Relaxed structures: P-3m1 MgI2(0001) on I-42d CuInSe2(101)

8 cells of MgI2(0001) on 3 of CuInSe2(101), with [1-100] along [11-1]; the film is strained by −1.3% and −4.6% in the plane and +1.8% along its normal. The learned potential PET-MAD placed the film on the substrate, for up to three pairs of terminations. DFT then relaxed up to 6 Å on each side of the interface, with the rest of the substrate held and the rest of the film rigid, and the same atoms of each slab alone.

The interface (30 Cu, 48 I, 30 In, 24 Mg and 60 Se atoms), relaxed in r2SCAN+rVV10:
192
Lattice="-2.893 6.4874 0 -14.4651 -6.4874 0 0 0 60.48" pbc="T T F"
Se -13.08 -0.687 7.559
Se -7.294 -0.687 7.559
Se -4.401 5.8 7.559
Se -15.65 -3.128 8.727
Se -9.864 -3.128 8.727
Se -6.971 3.359 8.727
In -14.028 1.174 8.935
In -8.242 1.174 8.935
In -2.456 1.174 8.935
In -11.549 -1.331 9.502
In -5.763 -1.331 9.502
In -2.87 5.156 9.502
Se -13.145 -5.708 10.462
Se -10.252 0.78 10.462
Se -4.466 0.78 10.462
Cu -14.609 -3.773 10.784
Cu -8.823 -3.773 10.784
Cu -5.93 2.715 10.784
Se -13.173 -1.92 11.497
Se -7.387 -1.92 11.497
Se -4.494 4.567 11.497
Cu -14.447 0.029 12.126
Cu -8.661 0.029 12.126
Cu -2.875 0.029 12.126
Se -13.031 1.921 12.653
Se -7.245 1.921 12.653
Se -1.458 1.921 12.653
In -11.572 -2.544 13.448
In -5.786 -2.544 13.448
In -2.893 3.944 13.448
Se -15.737 -0.599 14.095
Se -9.951 -0.599 14.095
Se -4.165 -0.599 14.095
In -14.465 -5.142 14.743
In -11.572 1.345 14.743
In -5.786 1.345 14.743
Se -13.019 -3.12 15.546
Se -7.233 -3.12 15.546
Se -4.34 3.368 15.546
Cu -14.465 -1.253 16.037
Cu -8.679 -1.253 16.037
Cu -2.893 -1.253 16.037
Se -13.193 0.691 16.685
Se -7.407 0.691 16.685
Se -1.621 0.691 16.685
Cu -11.572 -3.852 17.332
Cu -8.679 2.635 17.332
Cu -2.893 2.635 17.332
Se -15.912 -1.986 17.823
Se -10.126 -1.986 17.823
Se -7.233 4.502 17.823
In -14.465 -6.451 18.627
In -11.572 0.037 18.627
In -5.786 0.037 18.627
Se -12.844 -4.506 19.274
Se -9.951 1.981 19.274
Se -4.165 1.981 19.274
In -14.465 -2.562 19.921
In -8.679 -2.562 19.921
In -5.786 3.926 19.921
Se -13.019 -0.54 20.725
Se -7.233 -0.54 20.725
Se -1.447 -0.54 20.725
Cu -11.572 -5.16 21.216
Cu -8.679 1.327 21.216
Cu -2.893 1.327 21.216
Se -10.3 -3.216 21.863
Se -7.407 3.271 21.863
Se -1.621 3.271 21.863
Cu -11.572 -1.272 22.511
Cu -5.786 -1.272 22.511
Cu -2.893 5.216 22.511
Se -15.912 0.595 23.002
Se -10.126 0.595 23.002
Se -4.34 0.595 23.002
In -14.465 -3.87 23.806
In -8.679 -3.87 23.806
In -5.786 2.617 23.806
Se -12.844 -1.926 24.453
Se -7.058 -1.926 24.453
Se -4.165 4.561 24.453
In -14.465 0.018 25.1
In -8.679 0.018 25.1
In -2.893 0.018 25.1
Se -10.126 -4.447 25.904
Se -7.233 2.041 25.904
Se -1.447 2.041 25.904
Cu -11.572 -2.58 26.395
Cu -5.786 -2.58 26.395
Cu -2.893 3.907 26.395
Se -16.086 -0.636 27.042
Se -10.3 -0.636 27.042
Se -4.514 -0.636 27.042
Cu -14.458 -5.177 27.679
Cu -11.563 1.311 27.675
Cu -5.769 1.319 27.672
Se -13.018 -3.32 28.172
Se -10.123 3.164 28.171
Se -4.328 3.168 28.183
In -14.501 -1.343 28.994
In -8.706 -1.341 28.985
In -5.811 5.151 28.991
Se -7.147 0.686 29.547
Se -12.933 0.682 29.557
Se -1.348 0.686 29.573
In -11.672 -3.886 30.35
In -8.789 2.59 30.355
In -3.001 2.585 30.374
Se -16.045 -1.773 31.079
Se -10.242 -1.776 31.068
Se -4.466 -1.784 31.069
Cu -14.169 -5.92 31.197
Cu -5.517 0.545 31.172
Cu -11.293 0.553 31.176
Cu -14.464 -3.197 31.888
Cu -8.685 -3.231 31.873
Cu -5.799 3.256 31.88
Se -12.825 -4.602 32.524
Se -9.949 1.844 32.519
Se -4.181 1.831 32.525
I -10.339 -4.261 35.627
I -13.618 -1.827 35.626
I -3.124 -1.007 35.623
I -6.394 1.427 35.644
I -13.989 -5.91 35.704
I -6.733 -2.608 35.674
I -9.992 -0.228 35.658
I -2.733 3.055 35.7
Mg -12.647 -3.977 37.342
Mg -12.291 0.069 37.344
Mg -9.033 -2.362 37.371
Mg -15.893 -1.557 37.407
Mg -5.418 -0.726 37.363
Mg -1.809 0.876 37.392
Mg -8.676 1.695 37.361
Mg -5.064 3.335 37.351
I -14.929 -3.707 39.092
I -11.335 -2.085 39.063
I -7.717 -0.452 39.08
I -14.572 0.361 39.07
I -4.109 1.17 39.07
I -10.97 1.97 39.065
I -7.353 3.602 39.068
I -3.747 5.213 39.098
I -14.006 -5.836 42.651
I -10.39 -4.214 42.651
I -6.773 -2.592 42.651
I -13.644 -1.781 42.651
I -3.157 -0.97 42.651
I -10.028 -0.159 42.651
I -6.412 1.463 42.651
I -2.795 3.084 42.651
Mg -12.683 -3.937 44.357
Mg -9.066 -2.316 44.357
Mg -15.937 -1.505 44.357
Mg -5.45 -0.694 44.357
Mg -12.321 0.117 44.357
Mg -1.834 0.928 44.357
Mg -8.705 1.739 44.357
Mg -5.088 3.361 44.357
I -14.976 -3.663 46.062
I -11.359 -2.041 46.062
I -7.743 -0.419 46.062
I -14.614 0.392 46.062
I -4.127 1.203 46.062
I -10.998 2.013 46.062
I -7.382 3.635 46.062
I -3.765 5.257 46.062
I -14.024 -5.812 49.593
I -10.408 -4.191 49.593
I -6.792 -2.569 49.593
I -13.663 -1.758 49.593
I -3.176 -0.947 49.593
I -10.047 -0.136 49.593
I -6.43 1.486 49.593
I -2.814 3.108 49.593
Mg -12.702 -3.914 51.291
Mg -9.086 -2.292 51.291
Mg -15.957 -1.481 51.291
Mg -5.47 -0.67 51.291
Mg -12.341 0.141 51.291
Mg -1.853 0.952 51.291
Mg -8.724 1.763 51.291
Mg -5.108 3.385 51.291
I -14.995 -3.637 52.988
I -11.379 -2.015 52.988
I -7.762 -0.393 52.988
I -14.633 0.418 52.988
I -4.146 1.229 52.988
I -11.017 2.04 52.988
I -7.401 3.662 52.988
I -3.784 5.283 52.988

The strained slab of P-3m1 MgI2(0001) alone (48 I and 24 Mg atoms), relaxed in r2SCAN+rVV10:
72
Lattice="-2.893 6.4874 0 -14.4651 -6.4874 0 0 0 30.72" pbc="T T F"
I -13.991 -5.9 6.73
I -10.376 -4.28 6.728
I -6.759 -2.656 6.729
I -13.63 -1.844 6.732
I -3.142 -1.034 6.73
I -10.013 -0.225 6.729
I -6.397 1.398 6.73
I -2.78 3.02 6.73
Mg -12.669 -4.003 8.429
Mg -9.052 -2.381 8.427
Mg -15.923 -1.569 8.429
Mg -5.436 -0.758 8.429
Mg -12.307 0.05 8.427
Mg -1.819 0.864 8.43
Mg -8.691 1.675 8.429
Mg -5.073 3.297 8.429
I -14.962 -3.725 10.129
I -11.346 -2.104 10.129
I -7.731 -0.481 10.129
I -14.602 0.329 10.13
I -4.115 1.142 10.13
I -10.986 1.95 10.128
I -7.368 3.574 10.129
I -3.751 5.196 10.13
I -14.013 -5.853 13.655
I -10.397 -4.231 13.655
I -6.781 -2.61 13.655
I -13.652 -1.799 13.655
I -3.165 -0.988 13.655
I -10.035 -0.177 13.655
I -6.419 1.445 13.655
I -2.803 3.067 13.655
Mg -12.69 -3.955 15.361
Mg -9.074 -2.333 15.361
Mg -15.945 -1.522 15.361
Mg -5.457 -0.711 15.361
Mg -12.329 0.1 15.361
Mg -1.841 0.911 15.361
Mg -8.712 1.722 15.361
Mg -5.096 3.344 15.361
I -14.983 -3.68 17.067
I -11.367 -2.059 17.067
I -7.751 -0.437 17.067
I -14.622 0.374 17.067
I -4.134 1.185 17.067
I -11.005 1.996 17.067
I -7.389 3.618 17.067
I -3.773 5.24 17.067
I -14.032 -5.83 20.597
I -10.416 -4.208 20.597
I -6.799 -2.586 20.597
I -13.67 -1.775 20.597
I -3.183 -0.964 20.597
I -10.054 -0.153 20.597
I -6.438 1.468 20.597
I -2.822 3.09 20.597
Mg -12.71 -3.931 22.295
Mg -9.093 -2.309 22.295
Mg -15.964 -1.498 22.295
Mg -5.477 -0.687 22.295
Mg -12.348 0.124 22.295
Mg -1.861 0.935 22.295
Mg -8.732 1.745 22.295
Mg -5.116 3.367 22.295
I -15.002 -3.654 23.992
I -11.386 -2.032 23.992
I -7.77 -0.41 23.992
I -14.641 0.4 23.992
I -4.154 1.211 23.992
I -11.024 2.022 23.992
I -7.408 3.644 23.992
I -3.792 5.266 23.992

The interface (30 Cu, 48 I, 30 In, 24 Mg and 60 Se atoms), relaxed in r2SCAN+rVV10:
192
Lattice="-2.893 6.4874 0 -14.4651 -6.4874 0 0 0 60.48" pbc="T T F"
Se -12.857 -4.429 7.553
Se -9.964 2.059 7.553
Se -4.178 2.059 7.553
Cu -14.464 -5.808 8.327
Cu -11.571 0.68 8.327
Cu -5.785 0.68 8.327
Cu -14.17 -3.112 8.922
Cu -8.384 -3.112 8.922
Cu -5.491 3.376 8.922
Se -13.161 -0.758 9.101
Se -7.375 -0.758 9.101
Se -4.482 5.729 9.101
In -11.69 -5.101 9.745
In -8.797 1.387 9.745
In -3.011 1.387 9.745
Se -15.82 -3.203 10.56
Se -10.034 -3.203 10.56
Se -7.141 3.284 10.56
In -11.594 -1.179 11.149
In -5.808 -1.179 11.149
In -2.915 5.309 11.149
Se -13.01 -5.686 11.951
Se -10.117 0.802 11.951
Se -4.331 0.802 11.951
Cu -14.465 -3.834 12.443
Cu -8.679 -3.834 12.443
Cu -5.786 2.654 12.443
Se -13.193 -1.889 13.091
Se -7.407 -1.889 13.091
Se -4.514 4.598 13.091
Cu -14.465 0.055 13.738
Cu -8.679 0.055 13.738
Cu -2.893 0.055 13.738
Se -13.019 1.922 14.229
Se -7.233 1.922 14.229
Se -1.447 1.921 14.229
In -11.572 -2.544 15.033
In -5.786 -2.544 15.033
In -2.893 3.944 15.033
Se -15.737 -0.599 15.68
Se -9.951 -0.599 15.68
Se -4.165 -0.599 15.68
In -14.465 -5.142 16.328
In -11.572 1.345 16.328
In -5.786 1.345 16.328
Se -13.019 -3.12 17.131
Se -7.233 -3.12 17.131
Se -4.34 3.368 17.131
Cu -14.465 -1.253 17.622
Cu -8.679 -1.253 17.622
Cu -2.893 -1.253 17.622
Se -13.193 0.691 18.27
Se -7.407 0.691 18.27
Se -1.621 0.691 18.27
Cu -11.572 -3.852 18.917
Cu -8.679 2.635 18.917
Cu -2.893 2.635 18.917
Se -15.912 -1.986 19.408
Se -10.126 -1.986 19.408
Se -7.233 4.502 19.408
In -14.465 -6.451 20.212
In -11.572 0.037 20.212
In -5.786 0.037 20.212
Se -12.844 -4.506 20.859
Se -9.951 1.981 20.859
Se -4.165 1.981 20.859
In -14.465 -2.562 21.506
In -8.679 -2.562 21.506
In -5.786 3.926 21.506
Se -13.019 -0.54 22.31
Se -7.233 -0.54 22.31
Se -1.447 -0.54 22.31
Cu -11.572 -5.16 22.801
Cu -8.679 1.327 22.801
Cu -2.893 1.327 22.801
Se -10.3 -3.216 23.448
Se -7.407 3.271 23.448
Se -1.621 3.271 23.448
Cu -11.572 -1.272 24.096
Cu -5.786 -1.272 24.096
Cu -2.893 5.216 24.096
Se -15.912 0.595 24.587
Se -10.126 0.595 24.587
Se -4.34 0.595 24.587
In -14.465 -3.87 25.39
In -8.679 -3.87 25.39
In -5.786 2.617 25.39
Se -12.844 -1.926 26.038
Se -7.058 -1.926 26.038
Se -4.165 4.561 26.038
In -14.465 0.018 26.685
In -8.679 0.018 26.685
In -2.893 0.018 26.685
Se -10.137 -4.449 27.489
Se -7.241 2.04 27.492
Se -1.457 2.038 27.493
Cu -11.582 -2.572 28.009
Cu -5.789 -2.565 28.01
Cu -2.901 3.918 28.013
Se -16.073 -0.621 28.625
Se -10.293 -0.623 28.618
Se -4.502 -0.617 28.628
Cu -11.71 1.216 29.348
Cu -14.606 -5.274 29.357
Cu -5.917 1.228 29.357
Se -13.154 -3.327 29.678
Se -10.271 3.169 29.665
Se -4.475 3.18 29.69
In -14.425 -1.184 30.605
In -8.662 -1.189 30.608
In -2.879 -1.18 30.63
In -11.153 -3.724 31.209
In -8.276 2.764 31.198
In -2.483 2.798 31.239
Se -12.74 0.598 31.415
Se -6.977 0.594 31.407
Se -1.196 0.615 31.42
Se -4.424 -1.856 32.547
Se -15.966 -1.795 32.54
Se -10.208 -1.828 32.533
I -13.889 -5.622 35.64
I -6.663 -2.363 35.643
I -13.508 -1.566 35.644
I -6.286 1.694 35.642
I -10.269 -4.021 35.667
I -3.007 -0.734 35.711
I -9.902 0.088 35.669
I -2.692 3.274 35.71
Mg -12.565 -3.725 37.358
Mg -8.948 -2.094 37.358
Mg -15.809 -1.277 37.355
Mg -5.335 -0.455 37.361
Mg -12.204 0.331 37.376
Mg -1.701 1.14 37.418
Mg -8.583 1.974 37.366
Mg -4.976 3.57 37.405
I -14.847 -3.43 39.082
I -11.239 -1.821 39.071
I -7.627 -0.191 39.069
I -14.5 0.613 39.08
I -4.019 1.422 39.112
I -10.883 2.246 39.077
I -7.276 3.868 39.082
I -3.63 5.476 39.101
I -13.911 -5.565 42.658
I -10.295 -3.943 42.658
I -6.678 -2.322 42.658
I -13.549 -1.511 42.658
I -3.062 -0.7 42.658
I -9.933 0.111 42.658
I -6.317 1.733 42.658
I -2.7 3.355 42.658
Mg -12.588 -3.667 44.364
Mg -8.971 -2.045 44.364
Mg -15.842 -1.234 44.364
Mg -5.355 -0.423 44.364
Mg -12.226 0.388 44.364
Mg -1.739 1.199 44.364
Mg -8.61 2.01 44.364
Mg -4.993 3.632 44.364
I -14.881 -3.392 46.069
I -11.264 -1.771 46.069
I -7.648 -0.149 46.069
I -14.519 0.662 46.069
I -4.032 1.473 46.069
I -10.903 2.284 46.069
I -7.287 3.906 46.069
I -3.67 5.528 46.069
I -13.93 -5.542 49.6
I -10.313 -3.92 49.6
I -6.697 -2.298 49.6
I -13.568 -1.487 49.6
I -3.081 -0.676 49.6
I -9.952 0.135 49.6
I -6.335 1.757 49.6
I -2.719 3.378 49.6
Mg -12.607 -3.643 51.298
Mg -8.991 -2.021 51.298
Mg -15.862 -1.21 51.298
Mg -5.375 -0.399 51.298
Mg -12.246 0.412 51.298
Mg -1.758 1.223 51.298
Mg -8.629 2.033 51.298
Mg -5.013 3.655 51.298
I -14.9 -3.366 52.995
I -11.284 -1.744 52.995
I -7.667 -0.122 52.995
I -14.538 0.688 52.995
I -4.051 1.499 52.995
I -10.922 2.31 52.995
I -7.306 3.932 52.995
I -3.689 5.554 52.995
